Relaxed structures: amorphous Ni50B33Ta17

A learned potential made each cell by melting and quenching, and DFT then relaxed it at 0 K.

A cell of the glass, with its volume free (33 B, 50 Ni and 17 Ta atoms), relaxed in r2SCAN:
100
Lattice="10.0582 0 0 0 10.0582 0 0 0 10.0582" pbc="T T T"
Ni 0.38 6.308 0.149
Ni 4.597 8.438 0.178
Ni 7.126 8.583 0.207
Ni 2.25 4.693 0.305
B 3.655 0.221 0.411
B 5.689 1.983 0.438
Ni 3.879 2.897 0.406
Ni 7.576 2.881 0.486
B 5.508 0.098 0.576
B 9.032 7.618 0.947
B 7.656 4.715 1.139
B 4.29 4.788 1.118
Ta 0.05 3.672 1.231
Ni 9.78 9.535 1.204
Ta 1.681 1.306 1.261
Ni 2.679 6.854 1.436
Ta 6.086 6.504 1.598
Ta 7.55 0.782 1.755
B 1.09 5.591 1.954
Ni 4.424 1.177 2.053
Ni 8.995 5.931 2.085
Ni 3.017 9.186 2.165
Ta 5.808 3.534 2.346
Ni 5.745 9.118 2.298
Ni 8.03 8.255 2.521
Ni 0.663 7.605 2.641
Ta 2.718 3.582 2.724
B 1.047 9.621 2.832
Ni 8.53 3.317 2.908
B 7.455 5.007 2.925
Ni 3.968 5.719 2.97
Ni 9.65 1 3.218
B 4.597 7.715 3.187
B 0.644 2.684 3.363
B 1.915 6.046 3.423
B 5.848 0.785 3.476
B 6.312 7.709 3.659
Ni 0.428 4.73 3.847
Ni 7.415 1.707 4.07
Ni 5.93 5.658 4.082
Ni 2.892 7.612 4.089
Ta 2.327 1.019 4.166
Ni 4.713 2.256 4.276
B 4.425 4.25 4.257
Ni 9.49 8.862 4.327
Ni 4.573 9.629 4.312
B 1.397 8.901 4.453
Ta 8.199 6.65 4.559
B 1.544 3.227 4.814
Ni 7.038 9.276 4.764
Ni 7.495 4.108 4.869
B 8.672 0.467 4.978
Ni 2.759 5.12 5.138
Ni 0.858 6.922 5.121
B 3.212 3.087 5.36
Ta 9.414 2.632 5.501
Ta 5.087 7.289 5.716
Ni 0.552 0.115 5.923
Ni 6.168 1.276 5.9
Ni 2.996 9.166 5.962
B 2.682 7.117 6.116
Ni 9.427 5.151 6.228
Ta 5.392 4.086 6.35
B 7.277 8.001 6.343
B 5.044 9.659 6.35
Ni 3.861 1.432 6.471
Ni 1.63 2.142 6.667
Ni 9.165 7.651 6.706
B 7.717 4.264 6.79
B 3.597 5.796 6.886
Ta 8.35 0.037 7.253
B 0.646 3.712 7.325
Ni 1.285 8.391 7.324
B 2.259 0.251 7.363
Ni 7.144 6.204 7.428
B 5.951 0.488 7.617
Ni 7.456 2.48 7.682
Ta 1.314 5.901 7.665
B 9.78 2.157 7.81
B 5.092 5.962 7.822
Ni 6.096 8.462 7.865
Ta 3.185 3.79 7.986
Ni 3.47 7.514 8.001
B 9.181 6.473 8.243
Ni 4.154 9.781 8.229
Ni 0.585 0.363 8.433
Ni 5.154 2.181 8.405
Ta 8.937 4.24 8.695
Ni 2.784 1.346 8.946
Ni 9.526 8.276 9.097
Ni 1.141 2.939 9.18
B 6.06 6.917 9.246
Ni 6.88 0.778 9.322
Ta 5.992 4.386 9.398
B 2.319 6.52 9.583
B 8.601 9.905 9.636
Ni 4.224 6.105 9.713
Ni 9.304 1.644 9.793
Ni 7.939 6.32 9.816
Ta 1.963 8.771 9.795

A cell of the glass, with its volume free (33 B, 50 Ni and 17 Ta atoms), relaxed in r2SCAN:
100
Lattice="10.0726 0 0 0 10.0726 0 0 0 10.0726" pbc="T T T"
Ni 4.701 0.296 0.066
Ni 7.277 4.802 0.096
Ta 6.907 1.826 0.292
Ni 2.058 6.036 0.32
Ni 5.879 7.075 0.269
Ni 0.256 7.555 0.317
Ni 7.024 9.296 0.42
B 10.064 1.586 0.613
Ta 1.39 3.541 0.588
B 4.387 8.467 0.606
Ni 9.677 5.281 0.743
B 5.53 3.688 0.817
B 8.896 8.744 1.142
B 3.723 2.298 1.21
Ni 1.889 0.971 1.286
Ni 3.663 4.338 1.334
Ni 8.927 3.026 1.468
Ni 7.929 7.051 1.48
Ni 8.664 0.634 1.628
Ni 3.78 6.742 1.738
B 6.918 3.501 1.852
Ni 3.013 8.955 2.187
Ni 0.55 9.293 2.202
B 2.096 5.316 2.268
Ta 5.9 5.593 2.284
B 0.464 2.015 2.413
Ni 4.168 0.889 2.51
Ta 5.751 8.733 2.535
Ni 8.251 4.973 2.697
Ni 2.515 2.813 2.769
Ta 0.116 6.879 2.768
Ni 5.062 3.068 2.92
Ni 0.485 4.27 2.998
Ni 7.136 1.722 3.067
Ni 8.334 8.909 3.127
B 2.399 6.578 3.416
B 3.85 7.635 3.533
B 6.83 3.839 3.604
Ni 3.688 5.055 3.677
B 5.51 0.919 3.94
Ta 1.96 0.641 3.958
Ni 9.48 0.967 3.967
B 0.551 2.592 4.094
Ni 7.603 6.815 4.066
B 5.448 7.006 4.065
B 10.044 9.039 4.135
B 6.946 9.976 4.122
Ni 8.601 3.262 4.382
Ni 1.784 8.164 4.43
B 9.183 5.399 4.463
Ni 4.088 9.439 4.506
Ni 2.134 3.552 4.885
Ni 6.014 5.265 4.917
Ni 3.979 1.796 4.982
Ni 1.154 5.826 5.037
Ni 6.245 2.809 5.136
B 0.199 4.065 5.09
Ni 6.155 8.264 5.437
Ni 8.313 9.698 5.472
Ta 3.719 6.806 5.655
Ni 4.344 3.979 5.879
Ta 9.314 7.431 5.857
Ni 0.618 9.727 5.92
Ta 6.104 0.582 6.292
B 4.372 9.114 6.348
Ni 8.204 2.143 6.402
Ni 8.829 4.628 6.411
Ta 0.668 2.141 6.493
B 2.891 2.87 6.537
B 1.503 6.978 6.655
Ni 7.159 6.492 6.791
Ni 2.284 4.761 6.934
Ni 2.565 8.753 6.973
B 7.455 8.688 7.076
Ni 4.954 5.7 7.34
Ta 3.526 0.972 7.583
Ta 6.362 3.603 7.637
Ni 8.978 0.199 7.71
B 1.153 0.043 7.77
B 3.938 3.932 7.871
Ni 0.433 8.202 7.959
B 7.404 1.511 8.131
Ni 2.842 6.704 8.205
Ta 5.248 8.357 8.217
B 8.09 5.239 8.26
B 1.341 3.519 8.365
Ta 0.34 5.664 8.415
B 7.095 9.831 8.438
B 5.711 1.083 8.491
B 6.449 5.974 8.656
Ta 9.077 3.075 8.808
B 2.634 4.682 8.947
Ni 1.203 1.555 9.023
Ta 8.203 7.588 9.008
Ni 4.511 2.684 9.425
Ni 4.67 5.15 9.529
Ta 2.333 9.02 9.652
B 3.034 1.377 9.823
B 3.821 7.092 9.827
Ni 9.911 9.806 9.833

A cell of the glass, with its volume free (33 B, 50 Ni and 17 Ta atoms), relaxed in r2SCAN:
100
Lattice="10.072 0 0 0 10.072 0 0 0 10.072" pbc="T T T"
B 5.362 6.002 0.052
Ni 6.192 2.53 0.35
B 6.383 4.516 0.328
Ni 4.353 4.165 0.361
Ta 0.91 6.436 0.42
Ni 5.269 7.928 0.432
B 8.067 1.712 0.499
B 2.522 4.766 0.587
Ni 3.497 9.686 0.623
Ni 3.713 1.983 0.694
B 8.705 6.625 0.722
Ni 1.245 3.284 0.785
B 2.756 7.834 0.946
Ni 6.614 0.192 0.988
Ta 8.671 4.036 1.092
Ni 7.514 8.133 1.401
Ni 1.108 9.191 1.42
Ni 9.894 1.555 1.546
Ni 6.772 5.946 1.668
B 9.539 7.877 1.766
B 5.482 1.828 2.005
Ta 3.849 6.078 2.037
B 1.63 5.038 2.06
Ni 2.201 1.114 2.28
B 3.621 8.397 2.345
Ni 5.834 3.834 2.357
Ni 7.533 1.884 2.473
Ni 4.569 0.236 2.595
Ni 8.964 9.681 2.622
Ni 9.134 6.008 2.694
Ta 3.24 3.295 2.855
Ni 5.529 8.121 3.046
B 0.637 0.365 3.052
Ta 1.413 7.321 3.149
Ni 0.353 3.806 3.162
B 7.371 7.389 3.31
B 1.964 5.113 3.71
B 1.291 2.034 3.853
Ni 6.037 5.908 3.863
Ni 9.368 1.75 3.996
Ni 5.494 1.993 3.984
B 3.843 7.464 3.952
Ni 2.751 9.32 4.015
Ta 7.831 3.858 4.088
Ta 7.028 9.784 4.216
B 5.292 3.984 4.317
Ni 9.059 7.92 4.281
B 8.068 6.176 4.428
B 4.56 0.282 4.502
Ni 3.766 5.292 4.553
Ni 2.975 1.443 4.932
Ni 0.31 9.9 4.928
Ni 1.911 3.656 5.118
Ta 0.183 5.698 5.245
B 4.816 6.744 5.429
B 0.764 7.947 5.435
B 6.12 2.851 5.646
Ni 2.73 7.358 5.611
Ni 6.958 7.467 5.622
Ni 4.808 8.728 5.588
B 1.076 1.605 5.687
Ni 7.827 1.338 5.937
Ni 9.822 3.092 5.999
Ni 4.196 3.16 5.991
Ni 5.747 5.029 6.049
B 8.016 5.632 6.118
Ni 5.377 1.004 6.242
Ni 7.595 3.667 6.561
Ta 8.863 8.877 6.737
B 6.45 9.39 6.747
Ta 2.074 9.586 6.711
B 1.14 4.344 6.851
B 3.528 1.325 6.954
Ta 3.238 5.292 7.018
Ni 10.002 0.97 7.333
Ni 2.015 2.559 7.442
Ni 1.13 7.094 7.434
B 7.871 6.861 7.52
B 8.764 2.546 7.581
B 7.061 5.283 7.597
Ta 5.414 7.13 7.724
B 3.149 7.615 7.731
Ta 9.405 5.053 8.016
Ta 4.405 9.642 8.278
Ta 7.033 1.114 8.428
Ni 4.409 2.278 8.445
B 0.458 9.227 8.358
Ni 5.381 4.678 8.454
Ni 7.065 8.722 8.731
Ni 1.67 4.652 8.797
Ni 9.256 7.527 8.823
Ni 7.541 3.674 8.933
Ni 2.089 8.482 9.212
Ni 9.544 2.358 9.346
B 2.797 3.151 9.416
Ni 7.275 6.198 9.431
Ta 1.625 0.987 9.528
Ni 3.458 6.364 9.473
B 5.119 0.852 9.989
Ta 9.092 9.73 10.059

A cell of the glass, with its volume free (33 B, 50 Ni and 17 Ta atoms), relaxed in r2SCAN:
100
Lattice="10.0603 0 0 0 10.0603 0 0 0 10.0603" pbc="T T T"
Ni 3.331 7.079 0.007
Ni 0.643 3.01 0.094
B 7.33 4.919 0.24
B 5.426 8.103 0.232
Ta 5.129 3.654 0.368
Ni 8.473 9.639 0.39
Ta 3.807 9.751 0.355
Ni 2.893 2.265 0.464
B 8.901 3.919 0.493
Ni 5.582 6.106 0.522
Ni 0.094 7.919 0.679
Ta 0.897 0.351 0.949
Ni 8.766 1.894 0.945
B 2.052 8.325 0.916
Ni 6.373 1.24 1.025
Ni 8.996 5.836 1.225
B 4.475 1.723 1.519
B 3.79 5.497 1.483
B 8.354 8.012 1.636
Ni 6.572 8.973 1.726
Ni 7.407 3.669 1.899
B 1.418 2.378 2.025
B 7.871 0.64 2.206
Ni 10.053 3.828 2.242
Ta 1.604 6.394 2.209
B 2.793 1.062 2.265
Ni 2.547 4.037 2.271
B 5.66 2.672 2.406
Ta 4.442 7.59 2.367
Ni 7.086 6.812 2.655
B 9.479 7.328 2.703
Ni 4.781 0.219 2.785
Ni 5.39 4.811 2.754
Ni 2.43 9.068 2.83
Ni 9.258 9.409 2.854
B 3.629 5.572 3.295
Ni 3.918 2.442 3.4
Ni 8.862 1.889 3.473
B 8.555 3.938 3.558
Ni 1.074 0.787 3.721
Ni 9.457 5.686 3.824
B 6.166 8.387 3.801
Ni 7.04 0.109 3.927
B 7.356 5.271 3.853
B 3.2 0.615 4.078
Ni 1.398 3.051 4.112
B 2.118 4.991 4.092
Ni 0.566 7.952 4.341
Ta 6.561 3.172 4.487
Ni 2.857 6.987 4.504
Ni 4.275 8.913 4.643
Ni 3.891 4.247 4.922
B 1.031 6.073 4.914
Ta 5.442 6.456 4.932
Ta 8.134 7.542 5.067
Ni 5.007 1.15 5.182
Ni 9.29 3.621 5.371
Ta 9.071 0.05 5.459
B 7.003 1.207 5.638
Ni 2.894 1.928 5.722
Ni 7.473 5.231 5.948
Ta 2.085 9.462 5.871
Ni 0.55 1.684 6.127
B 8.26 2.236 6.24
B 5.411 4.386 6.176
Ta 1.643 4.175 6.322
B 3.815 7.817 6.335
Ta 6.012 9.246 6.38
Ni 9.79 5.696 6.486
Ni 1.875 6.877 6.643
Ni 3.965 5.842 6.917
Ni 0.025 8.09 6.918
Ni 6.03 2.608 7.001
B 6.805 7.134 7.032
B 4.262 1.29 7.087
B 7.971 3.656 7.23
B 8.409 6.65 7.481
B 0.509 9.892 7.52
Ni 7.553 0.931 7.6
Ni 8.056 8.689 7.669
Ni 9.862 3.173 7.82
Ni 3.889 9.479 7.807
Ta 3.814 3.563 7.884
B 3.133 7.477 8.03
Ta 6.301 5.13 8.144
Ta 2.065 1.387 8.232
Ni 5.172 7.463 8.304
B 1.611 3.72 8.607
Ni 9.636 0.955 8.846
Ni 8.814 5.019 8.806
Ta 0.954 6.151 8.899
Ni 1.731 8.709 8.871
B 9.724 8.919 8.935
Ni 4.876 1.484 9.006
B 4.18 5.566 9.022
Ni 6.255 9.543 9.126
Ni 7.452 3.007 9.247
B 7.519 1.047 9.514
Ta 7.623 7.302 9.652
Ni 2.611 4.704 10.058

A cell of the glass, with its volume free (33 B, 50 Ni and 17 Ta atoms), relaxed in r2SCAN:
100
Lattice="10.0509 0 0 0 10.0509 0 0 0 10.0509" pbc="T T T"
Ni 0.016 5.25 0.011
Ni 2.366 0.55 0.193
B 3.724 8.113 0.202
B 7.832 8.323 0.16
Ni 4.752 9.824 0.739
B 9.038 1.589 0.798
Ni 5.281 4.005 0.788
Ni 1.24 7.013 0.949
Ta 0.104 9.529 0.859
Ni 7.608 0.16 1.082
Ni 9.005 3.674 1.397
Ni 3.184 2.358 1.491
Ta 3.785 6.036 1.505
Ni 8.886 7.244 1.495
Ni 5.592 1.745 1.653
B 7.003 4.023 1.805
B 4.804 8.102 1.804
Ni 2.652 8.726 1.809
Ta 1.599 4.29 1.854
Ni 0.619 1.825 2.005
Ni 6.791 8.228 1.965
B 8.148 5.464 2.07
B 2.211 0.659 2.206
Ni 6.145 5.797 2.382
B 6.065 0.047 2.56
B 0.537 7.834 2.628
Ta 7.856 1.923 2.799
Ni 9.88 5.766 2.99
Ni 8.948 9.09 3.093
Ni 3.898 0.393 3.21
B 3.808 7.938 3.204
Ta 4.977 3.588 3.27
Ni 2.123 6.69 3.381
Ni 7.755 4.403 3.69
B 2.934 4.791 3.726
Ni 9.925 3.368 3.797
Ni 1.467 9.667 3.839
Ni 5.608 8.775 3.935
Ta 2.22 2.388 4.144
B 1.184 4.819 4.142
Ta 7.685 7.027 4.068
Ni 9.737 1.056 4.193
Ni 5.916 1.225 4.338
Ta 4.566 6.209 4.479
Ni 0.29 7.522 4.617
B 6.847 2.989 4.841
B 9.648 9.298 5.007
B 8.047 1.672 5.088
B 3.589 4.095 5.181
Ni 7.685 9.786 5.157
Ta 3.359 8.649 5.355
Ni 6.517 5.097 5.516
B 0.734 3.814 5.578
Ni 9.294 5.584 5.578
B 2.098 0.724 5.751
B 5.564 9.672 5.8
Ni 5.144 3.077 5.856
Ni 8.532 3.367 5.918
Ni 4.083 0.952 5.954
Ta 2.049 5.86 5.988
Ni 6.016 7.626 6.02
Ni 8.624 7.932 6.289
Ni 1.084 8.963 6.368
Ta 9.983 1.324 6.668
B 7.456 6.28 6.719
B 4.082 6.948 6.825
B 0.217 7.061 6.758
Ta 6.774 1.512 7.039
Ta 2.618 2.86 6.99
Ni 4.25 4.886 7.002
B 6.696 9.265 7.031
B 2.567 7.725 7.418
B 8.271 9.703 7.421
Ni 0.283 4.083 7.464
Ni 2.459 0.486 7.75
Ni 7.046 4.243 7.724
B 5.198 3.21 7.902
Ni 5.791 6.342 7.945
B 8.663 2.803 7.97
Ni 8.934 6.007 7.989
Ta 4.58 8.999 8.054
Ni 7.458 7.893 8.345
Ni 9.765 8.686 8.338
Ni 1.18 6.497 8.403
B 0.856 0.181 8.812
Ni 8.884 0.864 8.936
B 5.284 4.732 8.939
Ni 3.544 6.505 8.908
Ni 4.675 1.592 8.977
B 8.791 4.158 9.033
Ni 6.604 9.974 9.085
Ni 2.095 8.542 9.188
B 2.864 2.122 9.28
Ni 3.385 4 9.359
Ta 0.657 2.605 9.51
B 9.44 7.226 9.636
Ta 7.136 2.565 9.82
B 2.081 5.418 9.91
Ta 7.27 5.657 10.005
Ni 5.668 7.656 10.018

A cell of the glass, with its volume free (33 B, 50 Ni and 17 Ta atoms), relaxed in r2SCAN:
100
Lattice="10.0773 0 0 0 10.0773 0 0 0 10.0773" pbc="T T T"
B 2.476 7.635 0.087
B 9.43 9.054 0.083
Ni 0.741 6.65 0.354
Ni 7.241 3.042 0.61
Ta 3.003 5.132 0.575
B 5.727 1.727 0.712
B 2.828 2.773 0.72
Ni 1.317 9.238 0.708
Ni 0.962 3.83 0.824
B 3.98 7.3 0.838
B 8.999 7.425 0.857
Ni 8.702 0.646 0.973
Ni 5.729 8.2 0.965
Ta 8.988 5.046 1.089
B 5.523 0.074 1.347
Ni 5.272 5.829 1.323
Ni 0.949 1.618 1.416
B 9.193 2.665 1.521
Ni 3.637 9.206 1.545
Ni 5.076 3.464 1.612
B 6.824 4.759 1.647
B 7.224 9.442 1.772
B 8.994 8.828 1.887
B 1.111 5.459 2.054
Ni 2.184 7.3 2.099
B 2.247 0.392 2.221
Ni 4.035 1.349 2.334
Ni 6.796 1.254 2.385
Ta 7.346 7.076 2.505
Ni 2.703 3.47 2.574
Ni 7.792 3.424 2.905
B 4.147 4.778 2.864
Ni 0.598 9.56 2.97
Ni 9.369 1.565 3.262
Ta 4.444 7.128 3.268
Ni 5.507 9.463 3.289
Ni 6.03 4.974 3.449
Ta 10.019 6.946 3.351
Ta 0.176 3.874 3.56
Ni 2.259 5.492 3.805
Ni 1.771 1.711 3.886
B 2.266 7.489 4.146
Ta 8.279 9.456 4.059
B 4.625 1.087 4.171
B 7.539 1.678 4.175
Ni 5.675 2.671 4.168
B 6.4 8.127 4.509
Ta 2.99 9.69 4.523
Ni 8.251 5.187 4.557
B 2.247 3.623 4.693
B 8.066 7.18 4.748
B 0.996 8.58 4.693
B 7.573 3.232 4.936
Ni 4.25 4.651 4.966
B 3.347 6.489 5.248
Ni 0.363 0.253 5.359
B 6.383 4.423 5.452
Ni 6.267 6.361 5.5
Ni 4.618 8.114 5.588
Ta 6.093 0.225 5.762
Ni 0.266 5.459 5.811
Ni 9.619 7.966 5.84
Ni 8.406 1.588 5.931
Ta 3.58 2.177 6.018
Ni 0.789 2.807 5.955
B 7.371 8.213 6
Ni 1.865 7.368 6.166
Ni 2.377 4.652 6.462
Ni 6.127 2.78 6.588
Ta 8.714 3.885 6.889
B 4.64 4.248 6.972
Ni 4.195 6.227 6.957
Ni 8.262 6.468 6.987
Ni 1.639 0.869 7.222
Ni 3.824 9.733 7.207
B 0.299 6.821 7.435
Ta 8.652 9.583 7.427
B 5.142 1.221 7.62
B 9.783 1.784 7.552
Ni 6.119 7.875 7.602
Ni 6.471 4.928 7.658
B 6.126 9.767 8.03
B 3.425 1.356 8.205
B 3.421 4.719 8.209
Ta 1.627 8.724 8.278
Ni 2.077 6.198 8.427
Ta 7.353 1.643 8.539
Ta 1.698 3.056 8.558
Ni 9.915 5.19 8.632
Ni 9.217 7.587 8.896
Ta 4.792 3.073 9.034
B 7.896 4.274 9.105
Ni 4.746 6.046 9.134
Ni 4.032 8.244 9.069
Ni 0.182 0.639 9.184
Ni 4.996 0.346 9.523
Ni 9.346 2.908 9.477
Ta 7.129 6.428 9.597
Ni 7.32 9.181 9.611
Ni 2.746 1.008 10.036
